Relaxed crystal structures

Zr6Nb2O17 (C2), relaxed in r2SCANh:
{"group": "C2", "cell": {"a": 41.409, "b": 5.234, "c": 4.969, "beta": 95.92}, "sites": [["Zr", "2a", 0, 0.0029, 0], ["Zr", "2b", 0, 0.5, 0.5], ["Zr", "4c", 0.0648, 0.1261, 0.5389], ["Zr", "4c", 0.1271, 0.1947, 0.1277], ["Zr", "4c", 0.1276, 0.6903, 0.6047], ["Zr", "4c", 0.1903, 0.6176, 0.1901], ["Zr", "4c", 0.2485, 0.6974, 0.7356], ["Nb", "4c", 0.0653, 0.6283, 0.0797], ["Nb", "4c", 0.1877, 0.1215, 0.6523], ["O", "4c", 0.0233, 0.1756, 0.7138], ["O", "4c", 0.0262, 0.6709, 0.8332], ["O", "4c", 0.0356, 0.3497, 0.2538], ["O", "4c", 0.0353, 0.8369, 0.3024], ["O", "4c", 0.083, 0.3182, 0.8982], ["O", "4c", 0.0843, 0.8041, 0.7827], ["O", "4c", 0.0955, 0.4279, 0.3828], ["O", "4c", 0.0953, 0.9124, 0.288], ["O", "4c", 0.1412, 0.0469, 0.7808], ["O", "4c", 0.1426, 0.5412, 0.9694], ["O", "4c", 0.1583, 0.3882, 0.4428], ["O", "4c", 0.1586, 0.8973, 0.3488], ["O", "4c", 0.1958, 0.2552, 0.0025], ["O", "4c", 0.1968, 0.7854, 0.8264], ["O", "4c", 0.2178, 0.3963, 0.5193], ["O", "4c", 0.2192, 0.9225, 0.4162], ["O", "4c", 0.244, 0.5584, 0.107]]}

Nb2O3 (C2/c), relaxed in r2SCANh:
{"group": "C2/c", "cell": {"a": 9.341, "b": 5.217, "c": 5.154, "beta": 116.85}, "sites": [["Nb", "8f", 0.0833, 0.209, 0.0319], ["O", "4e", 0, 0.4497, 0.25], ["O", "8f", 0.1803, 0.1356, 0.7404]]}

ZrNbO4 (C2/m), relaxed in r2SCANh:
{"group": "C2/m", "cell": {"a": 13.41, "b": 3.878, "c": 6.85, "beta": 110.4}, "sites": [["Zr", "4i", 0.1929, 0, 0.2669], ["Nb", "4i", 0.0921, 0, 0.6635], ["O", "4i", 0.0566, 0, 0.3346], ["O", "4i", 0.1417, 0, 0.9727], ["O", "4i", 0.2575, 0, 0.6501], ["O", "4i", 0.3735, 0, 0.3352]]}

Nb12O29 (C2/m), relaxed in r2SCANh:
{"group": "C2/m", "cell": {"a": 20.815, "b": 3.8, "c": 15.751, "beta": 113.14}, "sites": [["Nb", "4i", 0.0386, 0, 0.1303], ["Nb", "4i", 0.0668, 0, 0.6015], ["Nb", "4i", 0.119, 0, 0.4034], ["Nb", "4i", 0.1445, 0, 0.8712], ["Nb", "4i", 0.2226, 0, 0.1322], ["Nb", "4i", 0.3009, 0, 0.4003], ["O", "2a", 0, 0, 0], ["O", "4i", 0.0309, 0, 0.4389], ["O", "4i", 0.0573, 0, 0.8677], ["O", "4i", 0.0773, 0, 0.2836], ["O", "4i", 0.0989, 0, 0.723], ["O", "4i", 0.138, 0, 0.1379], ["O", "4i", 0.1658, 0, 0.5734], ["O", "4i", 0.1899, 0, 0.0014], ["O", "4i", 0.2187, 0, 0.4166], ["O", "4i", 0.249, 0, 0.8582], ["O", "4i", 0.2704, 0, 0.2781], ["O", "4i", 0.3339, 0, 0.14], ["O", "4i", 0.3663, 0, 0.5554], ["O", "4i", 0.4129, 0, 0.4124], ["O", "4i", 0.4547, 0, 0.8507]]}

NbO2 (I41/a), relaxed in r2SCANh:
{"group": "I4_1/a", "origin": 2, "cell": {"a": 13.714, "c": 5.958}, "sites": [["Nb", "16f", 0.1142, 0.1248, 0.4734], ["Nb", "16f", 0.1251, 0.3851, 0.2203], ["O", "16f", 0.0127, 0.3744, 0.9925], ["O", "16f", 0.0254, 0.3754, 0.5016], ["O", "16f", 0.1249, 0.013, 0.2564], ["O", "16f", 0.1251, 0.0242, 0.7494]]}

Nb3O (R-3c), relaxed in r2SCANh:
{"group": "R-3c", "cell": {"a": 5.226, "c": 14.986}, "sites": [["Nb", "18e", 0.3254, 0, 0.25], ["O", "6b", 0, 0, 0]]}

Nb2O5 (C2/c), relaxed in r2SCANh:
{"group": "C2/c", "cell": {"a": 12.751, "b": 4.879, "c": 5.566, "beta": 104.59}, "sites": [["Nb", "8f", 0.1403, 0.2427, 0.2506], ["O", "4e", 0, 0.1064, 0.25], ["O", "8f", 0.1099, 0.4449, 0.9733], ["O", "8f", 0.2054, 0.0698, 0.6276]]}

ZrO2 (P21/c), relaxed in r2SCANh:
{"group": "P2_1/c", "cell": {"a": 5.147, "b": 5.212, "c": 5.319, "beta": 99.39}, "sites": [["Zr", "4e", 0.2241, 0.0417, 0.2905], ["O", "4e", 0.0498, 0.7428, 0.5223], ["O", "4e", 0.4313, 0.1679, 0.6545]]}
